Relaxed point defects in CuTeBa2InO3 (P4/nmm)

Each is one defect in a periodic cell, named by the atoms that it adds and removes. Nearby atoms may have rearranged, and its site needn't be the most stable one. Unless it was free, the lattice is the bulk crystal's, which may come from another functional.

In in place of one Te atom (Ba20Cu10In11O30Te9, charge +3), relaxed in r2SCAN:
80
Lattice="-4.2704 -8.5407 0 -8.5407 4.2704 0 4.2704 0 -17.1947" pbc="T T T"
Cu -1.06 -3.115 -17.164
Cu -3.096 -1.112 -17.156
Cu 0.974 -1.023 -17.155
Cu -1.086 0.998 -17.157
Cu -3.215 -5.367 -17.137
Cu -5.34 1.05 -17.117
In -7.48 -3.194 -16.486
Te -3.183 -3.205 -15.578
Te 1.053 -3.176 -15.571
Te -3.192 1.038 -15.572
Te 1.038 1.057 -15.56
Ba -5.336 -5.335 -13.803
Ba -1.069 -5.348 -13.805
Ba -5.34 -1.076 -13.815
Ba -1.068 -1.074 -13.776
Ba -5.332 3.204 -13.811
O -1.048 -7.476 -12.197
O -7.473 -5.321 -12.201
O -3.201 -5.341 -12.197
O -5.352 -3.207 -12.2
O -1.064 -3.219 -12.153
O -7.468 -1.09 -12.212
O -3.213 -1.072 -12.165
O 1.083 -1.072 -12.162
O -5.334 1.064 -12.203
O -1.066 1.074 -12.157
In -3.192 -7.475 -11.801
In -3.209 -3.208 -11.801
In 1.077 -3.216 -11.804
In -3.205 1.071 -11.804
In -7.469 -3.204 -11.743
Ba -5.326 -5.352 -9.996
Ba -1.071 -5.328 -9.995
Ba -5.326 -1.063 -9.993
Ba -1.065 -1.069 -10.007
Ba -5.342 3.192 -9.999
O -3.183 -7.461 -9.732
O -7.468 -3.195 -9.691
O -3.223 -3.219 -9.731
O -7.448 1.037 -9.734
O -3.217 1.082 -9.734
O -5.33 -5.352 -7.458
O -1.077 -5.323 -7.457
O -1.066 -1.074 -7.469
O -5.337 3.194 -7.459
O -5.326 -1.056 -7.446
Ba -3.196 -7.472 -7.187
Ba -7.465 -3.204 -7.164
Ba -3.202 -3.203 -7.185
Ba -7.464 1.058 -7.187
Ba -3.204 1.067 -7.187
In -5.331 -5.344 -5.392
In -9.608 -1.067 -5.391
In -5.33 -1.067 -5.377
In -1.061 -1.067 -5.402
In -5.335 3.204 -5.393
O -7.468 -5.338 -4.997
O -3.199 -5.343 -4.996
O -9.603 -3.203 -5.006
O -5.329 -3.209 -5.008
O -1.062 -3.202 -4.997
O -7.472 -1.071 -5.006
O -3.192 -1.068 -5
O -5.336 1.073 -4.994
O -1.062 1.064 -5.003
O -7.47 3.209 -5.007
Ba -3.201 -7.476 -3.386
Ba -7.464 -3.204 -3.385
Ba -3.196 -3.204 -3.388
Ba -7.472 1.072 -3.391
Ba -3.198 1.066 -3.385
Te -5.332 -1.061 -1.564
Te -9.61 -5.345 -1.466
Te -9.578 -1.082 -1.456
Te -5.333 -5.34 -1.448
Te -1.088 -1.066 -1.445
Cu -3.18 -4.893 -0.186
Cu -7.478 2.777 -0.17
Cu -5.71 -7.468 -0.11
Cu -9.258 -3.23 -0.122

In in place of one Te atom (Ba20Cu10In11O30Te9, charge +2, atomic moments summing to 0.5 μB), loosely relaxed in r2SCAN:
80
Lattice="-4.2704 -8.5407 0 -8.5407 4.2704 0 4.2704 0 -17.1947" pbc="T T T"
Cu -3.241 -5.546 -17.179
Cu -1.095 -2.993 -17.182
Cu 0.991 -1.24 -17.164
Cu -5.356 1.21 -17.128
Cu -1.012 1.182 -17.147
In -7.446 -3.463 -16.092
Te 1.041 -3.382 -15.681
Te -3.249 -3.318 -15.667
Te -3.171 0.929 -15.605
Te 1.138 0.936 -15.635
Ba -5.32 -5.43 -13.807
Ba -1.068 -5.417 -13.823
Ba -5.339 -1.153 -13.832
Ba -1.035 -1.171 -13.81
Ba -5.309 3.086 -13.825
O -1.047 -7.553 -12.209
O -7.457 -5.403 -12.153
O -3.187 -5.392 -12.177
O -5.338 -3.273 -12.184
O -1.06 -3.281 -12.158
O -7.468 -1.145 -12.219
O -3.194 -1.129 -12.192
O 1.097 -1.137 -12.161
O -5.327 0.983 -12.179
O -1.047 0.991 -12.155
In -3.18 -7.533 -11.808
In -7.464 -3.266 -11.784
In -3.199 -3.256 -11.804
In 1.079 -3.277 -11.809
In -3.19 1.002 -11.803
Ba -5.319 -5.374 -10.009
Ba -1.057 -5.371 -10.003
Ba -5.325 -1.094 -10.003
Ba -1.06 -1.101 -10.022
Ba -5.327 3.166 -10.012
O -3.163 -7.489 -9.732
O -7.48 -3.222 -9.714
O -3.217 -3.227 -9.728
O -7.457 0.987 -9.734
O -3.194 1.009 -9.727
O -5.343 -5.308 -7.451
O -1.087 -5.271 -7.454
O -5.338 -1.026 -7.452
O -1.06 -1.021 -7.47
O -5.331 3.224 -7.467
Ba -3.206 -7.436 -7.173
Ba -7.468 -3.167 -7.163
Ba -3.205 -3.173 -7.168
Ba -7.474 1.087 -7.184
Ba -3.206 1.102 -7.175
In -5.343 -5.28 -5.372
In -9.618 -1.001 -5.379
In -5.335 -1.005 -5.376
In -1.067 -1.003 -5.397
In -5.344 3.264 -5.397
O -7.484 -5.262 -4.999
O -3.208 -5.265 -4.996
O -9.622 -3.14 -5.021
O -5.342 -3.139 -5.015
O -1.073 -3.13 -5.003
O -7.478 -0.988 -5.027
O -3.198 -0.989 -5.007
O -5.339 1.135 -5.001
O -1.074 1.126 -4.997
O -7.474 3.284 -5.013
Ba -7.486 -3.098 -3.382
Ba -3.206 -3.099 -3.367
Ba -7.472 1.17 -3.391
Ba -3.209 1.155 -3.364
Ba -3.219 -7.385 -3.349
Te -5.387 -5.158 -1.543
Te -9.605 -0.887 -1.529
Te -5.336 -0.929 -1.538
Te -9.641 -5.18 -1.412
Te -1.063 -0.889 -1.379
Cu -7.476 2.673 -0.186
Cu -5.45 -7.184 -0.052
Cu -3.244 -5.471 -0.129
Cu -9.45 -2.941 -0.097
Cu -7.413 -1.232 -0.02

In in place of one Ba atom (Ba19Cu10In11O30Te10, charge +1), relaxed in r2SCAN:
80
Lattice="-4.2704 -8.5407 0 -8.5407 4.2704 0 4.2704 0 -17.1947" pbc="T T T"
Cu -3.11 -5.337 -17.176
Cu -5.318 -3.209 -17.192
Cu -1.057 -3.219 -17.187
Cu -3.27 -1.017 -17.188
Te -7.509 -3.184 -15.777
Te -3.194 -3.185 -15.684
Te 1.091 -3.213 -15.746
Te -3.191 1.075 -15.665
Te 1.035 1.062 -15.703
Ba -5.343 -5.328 -13.886
Ba -1.057 -5.342 -13.876
Ba -5.347 -1.068 -13.879
Ba -1.057 -1.068 -13.88
Ba -5.337 3.21 -13.896
O -1.069 -7.474 -12.177
O -7.475 -5.336 -12.18
O -3.201 -5.334 -12.174
O -5.335 -3.2 -12.178
O -1.058 -3.203 -12.177
O -7.47 -1.065 -12.163
O -3.2 -1.068 -12.171
O 1.074 -1.065 -12.174
O -5.336 1.07 -12.179
O -1.067 1.072 -12.178
In -3.205 -7.469 -11.83
In -7.473 -3.203 -11.839
In -3.196 -3.201 -11.828
In 1.075 -3.2 -11.82
In -3.202 1.069 -11.832
Ba -5.342 -5.336 -10.044
Ba -1.062 -5.334 -10.04
Ba -5.331 -1.073 -10.041
Ba -1.067 -1.063 -10.048
Ba -5.335 3.212 -10.043
O -7.472 -3.21 -9.757
O -3.208 -7.46 -9.737
O -3.189 -3.214 -9.734
O -7.456 1.074 -9.728
O -3.207 1.065 -9.738
O -1.064 -1.063 -7.466
O -1.045 -5.382 -7.432
O -5.358 -5.31 -7.437
O -5.359 -1.095 -7.439
O -5.302 3.247 -7.434
Ba -3.214 -7.465 -7.186
Ba -7.469 -3.203 -7.244
Ba -3.185 -3.208 -7.184
Ba -7.463 1.09 -7.181
Ba -3.202 1.057 -7.186
In -5.335 -1.07 -5.351
In -1.064 -1.064 -5.378
In -5.337 -5.343 -5.347
In -9.597 -1.072 -5.343
In -5.329 3.214 -5.344
O -3.197 -5.346 -5.025
O -1.02 -3.21 -5.044
O -3.206 -1.107 -5.041
O -5.336 1.071 -5.048
O -1.107 1.073 -5.031
O -7.46 3.249 -5.038
O -7.472 -5.195 -4.913
O -9.447 -3.196 -4.886
O -5.47 -3.209 -4.929
O -7.459 -1.207 -4.917
In -7.445 -3.201 -3.801
Ba -3.204 -7.497 -3.288
Ba -3.191 -3.191 -3.312
Ba -3.219 1.045 -3.302
Ba -7.47 1.093 -3.303
Te -5.424 -5.222 -1.68
Te -9.518 -5.326 -1.57
Te -9.559 -1.165 -1.639
Te -5.474 -1.15 -1.637
Te -1.1 -1.07 -1.465
Cu -5.421 -7.292 -0.064
Cu -3.226 -5.312 -0.134
Cu -3.405 -1.062 -0.062
Cu -5.364 1.005 -0.09
Cu -7.363 3.146 -0.065
Cu -9.549 0.903 -0.039

In in place of one Ba atom (Ba19Cu10In11O30Te10, charge -1), relaxed in r2SCAN:
80
Lattice="-4.2704 -8.5407 0 -8.5407 4.2704 0 4.2704 0 -17.1947" pbc="T T T"
Cu -0.979 -7.482 -17.166
Cu -3.292 -5.316 -17.167
Cu 1.033 -5.318 -17.166
Cu -1.014 -3.228 -17.157
Cu -3.263 -1.031 -17.164
Cu 0.959 -1.038 -17.156
Cu -5.272 0.992 -17.166
Cu -0.992 1.034 -17.161
Cu -3.233 3.259 -17.157
Cu -5.269 -3.253 -17.146
Te -7.424 -3.175 -15.594
Te -3.16 -3.18 -15.607
Te 1.11 -3.183 -15.617
Te -3.153 1.098 -15.618
Te 1.118 1.089 -15.612
Ba -5.307 -1.051 -13.854
Ba -1.039 -1.052 -13.854
Ba -5.307 -5.324 -13.848
Ba -1.043 -5.323 -13.848
Ba -5.317 3.217 -13.849
O -1.047 -7.464 -12.152
O -7.452 -5.324 -12.152
O -5.323 -3.188 -12.16
O -1.061 -3.192 -12.164
O -7.454 -1.061 -12.154
O 1.087 -1.067 -12.155
O -3.183 -1.047 -12.156
O -1.043 1.08 -12.158
O -3.184 -5.33 -12.122
O -5.323 1.078 -12.134
In -3.182 -7.472 -11.805
In -7.455 -3.192 -11.836
In -3.191 -3.186 -11.813
In 1.077 -3.197 -11.81
In -3.182 1.083 -11.809
Ba -5.321 -5.347 -9.999
Ba -1.067 -5.312 -9.995
Ba -5.308 -1.051 -10
Ba -1.06 -1.062 -9.988
Ba -5.345 3.202 -9.991
O -3.173 -7.512 -9.725
O -7.45 -3.192 -9.726
O -3.214 -3.154 -9.732
O -7.508 1.047 -9.729
O -3.157 1.099 -9.727
O -5.178 -5.451 -7.478
O -1.248 -5.22 -7.477
In -7.448 -3.179 -7.527
O -5.241 -0.915 -7.473
O -5.48 3.008 -7.476
O -1.082 -1.069 -7.448
Ba -3.217 -7.46 -7.138
Ba -3.21 -3.224 -7.141
Ba -7.469 1.065 -7.138
Ba -3.234 1.059 -7.137
In -5.381 -5.311 -5.414
In -9.598 -1.109 -5.413
In -5.386 -1.101 -5.405
In -1.085 -1.076 -5.362
In -5.324 3.219 -5.415
O -7.486 -5.425 -4.964
O -3.219 -5.346 -4.982
O -9.706 -3.219 -4.964
O -5.281 -3.206 -4.959
O -1.086 -3.213 -5.015
O -3.221 -1.079 -5.009
O -7.496 -1.004 -4.958
O -5.358 1.058 -4.984
O -1.09 1.064 -5.017
O -7.491 3.193 -5.01
Ba -7.498 -3.221 -3.445
Ba -3.257 -7.483 -3.317
Ba -3.197 -3.223 -3.308
Ba -3.233 1.028 -3.311
Ba -7.499 1.081 -3.31
Te -9.649 -5.357 -1.51
Te -5.389 -5.349 -1.489
Te -9.639 -1.122 -1.505
Te -5.398 -1.097 -1.508
Te -1.115 -1.099 -1.462

In in place of one Cu atom (Ba20Cu9In11O30Te10, charge +2), relaxed in r2SCAN:
80
Lattice="-4.2704 -8.5407 0 -8.5407 4.2704 0 4.2704 0 -17.1947" pbc="T T T"
Cu 1.062 -1.065 -17.189
Cu -1.056 0.965 -17.101
Cu -5.336 1.168 -17.086
Te -7.627 -3.213 -15.674
Te -3.057 -3.192 -15.67
Te 1.051 -3.191 -15.618
Te -3.197 1.07 -15.58
Te 1.079 1.059 -15.61
Ba -5.329 -5.34 -13.802
Ba -1.069 -5.338 -13.787
Ba -5.347 -1.063 -13.805
Ba -1.051 -1.051 -13.798
Ba -5.354 3.182 -13.801
O -1.061 -7.478 -12.167
O -7.471 -5.337 -12.17
O -3.202 -5.329 -12.159
O -5.337 -3.202 -12.185
O -1.075 -3.201 -12.168
O -7.475 -1.077 -12.168
O -3.205 -1.069 -12.173
O -5.343 1.057 -12.16
O -1.061 1.077 -12.163
O 1.068 -1.068 -12.138
In -3.197 -7.469 -11.797
In -7.468 -3.208 -11.786
In -3.206 -3.196 -11.784
In 1.061 -3.208 -11.8
In -3.202 1.066 -11.808
Ba -5.337 -5.345 -10.005
Ba -1.069 -5.34 -10.004
Ba -5.341 -1.06 -10.01
Ba -1.066 -1.065 -10.012
Ba -5.336 3.201 -10.014
O -3.197 -7.459 -9.726
O -7.46 -3.208 -9.718
O -3.212 -3.194 -9.716
O -7.481 1.047 -9.729
O -3.197 1.064 -9.734
O -5.337 -5.342 -7.458
O -1.076 -5.343 -7.472
O -5.356 -1.051 -7.47
O -1.051 -1.073 -7.474
O -5.328 3.204 -7.477
Ba -3.206 -7.473 -7.185
Ba -7.465 -3.205 -7.18
Ba -3.207 -3.204 -7.179
Ba -7.473 1.065 -7.194
Ba -3.197 1.066 -7.189
In -5.337 -5.339 -5.384
In -9.614 -1.07 -5.404
In -5.344 -1.059 -5.399
In -1.061 -1.075 -5.402
In -5.331 3.205 -5.409
O -3.202 -1.07 -5.058
O -7.473 -5.337 -5.017
O -3.202 -5.339 -5.014
O -9.608 -3.203 -5.014
O -5.349 -3.196 -5.042
O -1.069 -3.208 -5.03
O -7.482 -1.066 -5.027
O -5.333 1.074 -5.026
O -1.055 1.059 -5.038
O -7.464 3.204 -5.031
Ba -3.209 -7.484 -3.389
Ba -7.466 -3.194 -3.393
Ba -3.225 -3.182 -3.396
Ba -3.177 1.046 -3.397
Ba -7.473 1.071 -3.409
Te -5.334 -5.339 -1.613
Te -1.083 -1.091 -1.566
Te -5.328 -1.045 -1.575
Te -9.597 -5.48 -1.539
Te -9.615 -0.927 -1.539
Cu -5.488 -7.477 -0.101
Cu -5.213 -3.194 -0.11
Cu -7.349 -5.453 -0.011
Cu -3.315 -5.22 -0.01
In -9.611 -3.203 -0.002
Cu -7.366 -0.937 0.001
Cu -7.58 3.071 -0.006
